Relaxed structures from a DFT study of Zr on Hf's site next to interstitial N in HfO2 (P21/c)

They can include metastable forms, forms that only their symmetry keeps from distorting, and reference structures, such as a clean host or a free molecule. Many lattices were held, and may come from another functional. Learned potentials proposed many of the starting structures, and made any amorphous part.

A supercell with the defect (31 Hf, 1 N, 64 O and 1 Zr atoms, charge +1), relaxed in r2SCAN:
97
Lattice="1.7293 0 -10.4475 9.3624 0 5.2101 -5.1136 -10.3633 0.0068" pbc="T T T"
O -1.331 -8.653 -9.644
Hf -2.502 -10.163 -8.925
O -0.781 -6.071 -8.576
O 4.33 -0.86 -8.639
O 1.047 -9.035 -7.936
O 1.106 -3.896 -7.942
O 1.59 -6.554 -7.73
O 1.535 -1.343 -7.703
O -1.748 -9.482 -7.021
O 3.366 -4.329 -7.014
Hf 5.081 -5.398 -6.77
Hf 0.127 -5.462 -6.731
Hf 5.088 -0.207 -6.749
Hf 2.213 -8.025 -6.304
Hf 2.201 -2.81 -6.308
Hf 7.294 -2.822 -6.34
O 3.936 -6.941 -6.054
O -1.202 -6.822 -6.004
O 3.912 -1.721 -6.031
O 0.617 -9.111 -5.324
O 5.718 -9.12 -5.339
O 0.65 -3.951 -5.313
O 5.714 -3.934 -5.341
O 1.154 -6.457 -5.109
O 6.224 -6.441 -5.129
O 6.237 -1.267 -5.104
O 1.031 -1.242 -5.116
O 8.073 -3.593 -4.528
O -2.173 -8.626 -4.411
O 2.903 -8.591 -4.376
O 2.927 -3.435 -4.397
Hf 4.646 -7.561 -4.15
Hf -0.451 -7.541 -4.119
Hf -0.435 -2.439 -4.097
Hf 4.646 -2.358 -4.142
Hf 9.683 -2.406 -4.085
Hf 6.849 -5.016 -3.764
Hf -3.383 -10.137 -3.708
Hf 1.744 -10.144 -3.695
Hf 1.778 -4.968 -3.678
O 8.66 -0.712 -3.51
O -1.634 -6.048 -3.408
O 3.515 -6.022 -3.438
O 3.439 -0.853 -3.441
O 0.185 -8.996 -2.704
O 5.303 -9.01 -2.713
O 5.356 -3.858 -2.724
O 0.187 -3.848 -2.711
O 0.684 -6.501 -2.495
O 5.824 -6.495 -2.505
O 0.671 -1.346 -2.491
O 5.702 -1.268 -2.517
N 8.075 -2.775 -2.255
O -2.645 -9.478 -1.818
O 2.497 -4.322 -1.788
O 7.837 -4.141 -1.809
O 2.462 -9.585 -1.734
Hf 9.395 -0.123 -1.579
Hf -0.904 -5.402 -1.511
Hf 4.212 -5.416 -1.523
Hf 4.169 -0.176 -1.536
Hf 1.309 -7.991 -1.075
Hf 6.474 -7.958 -1.081
Hf 1.308 -2.802 -1.061
Zr 6.267 -2.732 -1.084
O 8.279 -1.937 -1.013
O -2.096 -6.89 -0.784
O 3.057 -6.943 -0.839
O 3.044 -1.72 -0.807
O -0.264 -9.105 -0.099
O 4.886 -9.079 -0.125
O -0.247 -3.936 -0.102
O 4.81 -3.942 -0.106
O 0.236 -6.452 0.109
O 5.36 -6.431 0.096
O 0.225 -1.275 0.132
O 5.337 -1.236 0.108
O 2.049 -8.617 0.83
O 2.057 -3.441 0.825
O 7.169 -3.447 0.755
Hf -1.342 -7.568 1.089
Hf 3.79 -7.555 1.084
Hf 3.763 -2.367 1.105
Hf 0.894 -10.142 1.531
Hf 0.902 -4.968 1.501
Hf 6.007 -4.962 1.512
O 7.741 -0.886 1.718
O 2.635 -6.029 1.776
O 4.408 -9.035 2.49
O 4.431 -3.847 2.496
O 4.931 -6.52 2.708
O 4.916 -1.334 2.712
O 1.628 -9.546 3.433
O 6.759 -4.3 3.365
Hf 8.469 -0.251 3.701
Hf 5.549 -7.992 4.122
O 7.287 -1.752 4.408

A supercell with the defect (31 Hf, 1 N, 64 O and 1 Zr atoms, charge +1), relaxed in HSE06:
97
Lattice="1.7293 0 -10.4475 9.3624 0 5.2101 -5.1136 -10.3633 0.0068" pbc="T T T"
O -1.321 -8.67 -9.663
Hf -2.498 -10.165 -8.927
O -0.793 -6.084 -8.558
O 4.318 -0.878 -8.622
O 1.056 -9.037 -7.943
O 1.109 -3.896 -7.945
O 1.577 -6.552 -7.721
O 1.527 -1.341 -7.694
O -1.74 -9.467 -7.04
O 3.376 -4.31 -7.033
Hf 5.075 -5.398 -6.772
Hf 5.082 -0.207 -6.75
Hf 0.121 -5.463 -6.727
Hf -2.883 -7.958 -6.292
Hf 2.215 -8.025 -6.304
Hf 2.204 -2.812 -6.308
Hf 7.297 -2.824 -6.339
O 3.925 -6.925 -6.038
O -1.211 -6.809 -5.987
O 3.899 -1.702 -6.011
O 0.628 -9.111 -5.332
O 5.726 -9.119 -5.347
O 0.664 -3.95 -5.315
O 5.724 -3.934 -5.349
O 1.141 -6.458 -5.102
O 6.213 -6.442 -5.121
O 6.224 -1.267 -5.097
O 1.011 -1.239 -5.108
O 8.076 -3.605 -4.538
O -2.162 -8.642 -4.429
O 2.908 -8.601 -4.391
O 2.94 -3.453 -4.414
Hf 4.64 -7.56 -4.151
Hf -0.456 -7.54 -4.117
Hf -0.439 -2.443 -4.094
Hf 4.642 -2.356 -4.142
Hf 9.666 -2.403 -4.079
Hf 6.851 -5.017 -3.766
Hf -3.38 -10.136 -3.708
Hf 1.747 -10.142 -3.695
Hf 1.782 -4.967 -3.676
O 8.659 -0.707 -3.504
O -1.645 -6.063 -3.391
O 3.504 -6.038 -3.421
O 3.426 -0.87 -3.421
O 0.195 -8.996 -2.711
O 5.311 -9.014 -2.72
O 5.372 -3.858 -2.728
O 0.196 -3.847 -2.718
O 0.672 -6.498 -2.486
O 5.813 -6.494 -2.499
O 0.657 -1.346 -2.483
O 5.694 -1.269 -2.509
N 8.078 -2.77 -2.243
O -2.634 -9.459 -1.837
O 2.507 -4.304 -1.805
O 7.851 -4.118 -1.814
O 2.469 -9.573 -1.746
Hf 9.397 -0.117 -1.586
Hf -0.91 -5.403 -1.508
Hf 4.208 -5.417 -1.521
Hf 4.163 -0.177 -1.536
Hf 1.31 -7.992 -1.072
Hf 1.31 -2.802 -1.058
Zr 6.272 -2.732 -1.087
O 8.285 -1.957 -1.035
O -2.109 -6.874 -0.766
O 3.045 -6.926 -0.821
O 3.031 -1.7 -0.786
O -0.256 -9.106 -0.105
O 4.897 -9.076 -0.134
O -0.236 -3.939 -0.108
O 4.821 -3.939 -0.117
O 0.222 -6.456 0.118
O 5.349 -6.431 0.103
O 0.212 -1.277 0.139
O 5.334 -1.243 0.111
O 7.175 -3.456 0.739
O 2.057 -8.632 0.815
O 2.068 -3.458 0.808
Hf -1.35 -7.568 1.09
Hf 3.784 -7.554 1.084
Hf 3.76 -2.367 1.104
Hf 0.896 -10.143 1.531
Hf 0.902 -4.965 1.501
Hf 6.012 -4.959 1.511
O 7.731 -0.901 1.73
O 2.62 -6.046 1.793
O 4.419 -9.037 2.482
O 4.442 -3.85 2.488
O 4.918 -6.518 2.715
O 4.903 -1.334 2.718
O 6.768 -4.285 3.349
O 1.635 -9.533 3.418
Hf 8.462 -0.255 3.703
Hf 5.551 -7.993 4.121
O 7.274 -1.741 4.424

A supercell with the defect (31 Hf, 1 N, 64 O and 1 Zr atoms, charge +1), relaxed in PBEsol:
97
Lattice="1.7293 0 -10.4475 9.3624 0 5.2101 -5.1136 -10.3633 0.0068" pbc="T T T"
O -1.33 -8.653 -9.646
Hf -2.504 -10.16 -8.925
O -0.785 -6.07 -8.573
O 4.329 -0.86 -8.638
O 1.048 -9.034 -7.934
O 1.102 -3.895 -7.937
O 1.59 -6.556 -7.732
O 1.534 -1.345 -7.703
O -1.747 -9.484 -7.023
O 3.366 -4.329 -7.016
Hf 5.083 -5.403 -6.771
Hf 0.131 -5.467 -6.729
Hf 5.09 -0.212 -6.749
Hf 2.211 -8.03 -6.305
Hf 2.198 -2.815 -6.308
Hf 7.29 -2.826 -6.34
O 3.934 -6.94 -6.052
O -1.204 -6.821 -6.003
O 3.909 -1.721 -6.03
O 0.618 -9.111 -5.322
O 5.718 -9.122 -5.337
O 0.65 -3.952 -5.309
O 5.714 -3.934 -5.341
O 1.155 -6.458 -5.107
O 6.222 -6.44 -5.132
O 6.234 -1.265 -5.108
O 1.026 -1.24 -5.117
O 8.071 -3.594 -4.526
O -2.17 -8.626 -4.412
O 2.906 -8.593 -4.379
O 2.929 -3.435 -4.398
Hf 4.647 -7.556 -4.15
Hf -0.449 -7.535 -4.118
Hf -0.433 -2.435 -4.096
Hf 4.648 -2.354 -4.141
Hf 9.678 -2.401 -4.08
Hf 6.844 -5.012 -3.764
Hf -3.384 -10.132 -3.708
Hf 1.74 -10.139 -3.695
Hf 1.776 -4.963 -3.677
O 8.657 -0.709 -3.506
O -1.636 -6.046 -3.407
O 3.511 -6.022 -3.436
O 3.438 -0.854 -3.438
O 0.186 -8.995 -2.702
O 5.305 -9.01 -2.711
O 5.356 -3.857 -2.723
O 0.187 -3.845 -2.707
O 0.682 -6.501 -2.495
O 5.822 -6.497 -2.508
O 0.671 -1.347 -2.492
O 5.705 -1.27 -2.519
N 8.075 -2.776 -2.259
O -2.642 -9.478 -1.82
O 2.499 -4.321 -1.788
O 7.844 -4.133 -1.814
O 2.463 -9.583 -1.736
Hf 9.397 -0.124 -1.58
Hf -0.904 -5.407 -1.509
Hf 4.214 -5.42 -1.522
Hf 4.171 -0.181 -1.535
Hf 1.307 -7.995 -1.074
Hf 6.474 -7.963 -1.082
Hf 1.305 -2.806 -1.06
Zr 6.267 -2.736 -1.087
O 8.282 -1.944 -1.022
O -2.1 -6.89 -0.783
O 3.054 -6.941 -0.835
O 3.042 -1.72 -0.805
O -0.263 -9.107 -0.097
O 4.887 -9.078 -0.124
O -0.248 -3.938 -0.098
O 4.812 -3.942 -0.107
O 0.234 -6.452 0.109
O 5.36 -6.429 0.094
O 0.223 -1.276 0.132
O 5.339 -1.236 0.104
O 7.17 -3.444 0.747
O 2.053 -8.618 0.828
O 2.06 -3.442 0.824
Hf -1.342 -7.562 1.09
Hf 3.793 -7.55 1.084
Hf 3.767 -2.362 1.103
Hf 0.892 -10.138 1.53
Hf 0.899 -4.962 1.501
Hf 6.005 -4.955 1.509
O 7.738 -0.888 1.723
O 2.631 -6.03 1.779
O 4.409 -9.034 2.492
O 4.432 -3.847 2.496
O 4.93 -6.52 2.706
O 4.915 -1.335 2.709
O 1.631 -9.546 3.43
O 6.761 -4.298 3.364
Hf 8.47 -0.258 3.703
Hf 5.545 -7.997 4.121
O 7.281 -1.751 4.414

A supercell with the defect (31 Hf, 1 N, 64 O and 1 Zr atoms, charge +1), relaxed in RPBE:
97
Lattice="1.7293 0 -10.4475 9.3624 0 5.2101 -5.1136 -10.3633 0.0068" pbc="T T T"
O -1.354 -8.619 -9.61
Hf -2.506 -10.162 -8.922
O 4.354 -0.823 -8.674
O -0.764 -6.046 -8.602
O 1.033 -9.029 -7.925
O 1.1 -3.89 -7.937
O 1.608 -6.559 -7.742
O 1.547 -1.346 -7.711
O -1.769 -9.516 -6.985
O 3.341 -4.369 -6.976
Hf 5.084 -5.399 -6.769
Hf 0.135 -5.462 -6.735
Hf 5.092 -0.209 -6.749
Hf 2.211 -8.026 -6.302
Hf 2.198 -2.809 -6.306
Hf 7.29 -2.822 -6.343
O 3.959 -6.978 -6.087
O 3.937 -1.759 -6.067
O -1.188 -6.842 -6.032
O 0.602 -9.115 -5.314
O 5.703 -9.125 -5.327
O 0.634 -3.954 -5.305
O 5.698 -3.936 -5.331
O 1.172 -6.455 -5.117
O 6.236 -6.436 -5.139
O 6.253 -1.265 -5.112
O 1.044 -1.243 -5.128
O 8.067 -3.584 -4.522
O -2.194 -8.593 -4.376
O 2.9 -3.396 -4.36
O 2.883 -8.562 -4.34
Hf 4.649 -7.56 -4.149
Hf -0.447 -7.54 -4.12
Hf -0.436 -2.436 -4.095
Hf 4.649 -2.36 -4.141
Hf 9.69 -2.408 -4.092
Hf 6.844 -5.012 -3.762
Hf -3.386 -10.139 -3.707
Hf 1.741 -10.148 -3.692
Hf 1.774 -4.968 -3.679
O 3.54 -5.982 -3.476
O 3.464 -0.816 -3.478
O 8.675 -0.695 -3.537
O -1.61 -6.014 -3.441
O 0.171 -8.995 -2.695
O 5.291 -9.002 -2.702
O 5.339 -3.856 -2.713
O 0.174 -3.845 -2.699
O 0.7 -6.508 -2.505
O 5.84 -6.498 -2.512
O 0.687 -1.35 -2.502
O 5.713 -1.276 -2.524
N 8.067 -2.778 -2.256
O -2.672 -9.518 -1.782
O 2.474 -4.359 -1.753
O 7.821 -4.151 -1.791
O 2.44 -9.622 -1.702
Hf 9.393 -0.125 -1.575
Hf -0.9 -5.403 -1.513
Hf 4.216 -5.416 -1.525
Hf 4.174 -0.176 -1.536
Hf 1.31 -7.993 -1.076
Hf 6.471 -7.96 -1.079
Hf 1.307 -2.803 -1.062
Zr 6.259 -2.733 -1.08
O 8.272 -1.936 -1.012
O 3.082 -6.981 -0.877
O -2.077 -6.922 -0.817
O 3.071 -1.76 -0.844
O -0.276 -9.109 -0.09
O 4.871 -9.085 -0.115
O -0.261 -3.939 -0.094
O 4.799 -3.946 -0.099
O 0.251 -6.448 0.098
O 5.374 -6.427 0.086
O 0.24 -1.272 0.123
O 5.349 -1.228 0.101
O 7.15 -3.42 0.776
O 2.03 -8.583 0.861
O 2.036 -3.405 0.86
Hf -1.339 -7.567 1.088
Hf 3.795 -7.555 1.083
Hf 3.768 -2.365 1.103
Hf 0.892 -10.14 1.532
Hf 0.902 -4.968 1.499
Hf 6.004 -4.961 1.511
O 2.66 -5.994 1.742
O 7.759 -0.855 1.693
O 4.392 -9.031 2.5
O 4.416 -3.843 2.504
O 4.947 -6.524 2.699
O 4.931 -1.335 2.702
O 6.741 -4.328 3.387
O 1.608 -9.577 3.464
Hf 8.474 -0.25 3.701
Hf 5.544 -7.993 4.123
O 7.307 -1.779 4.377
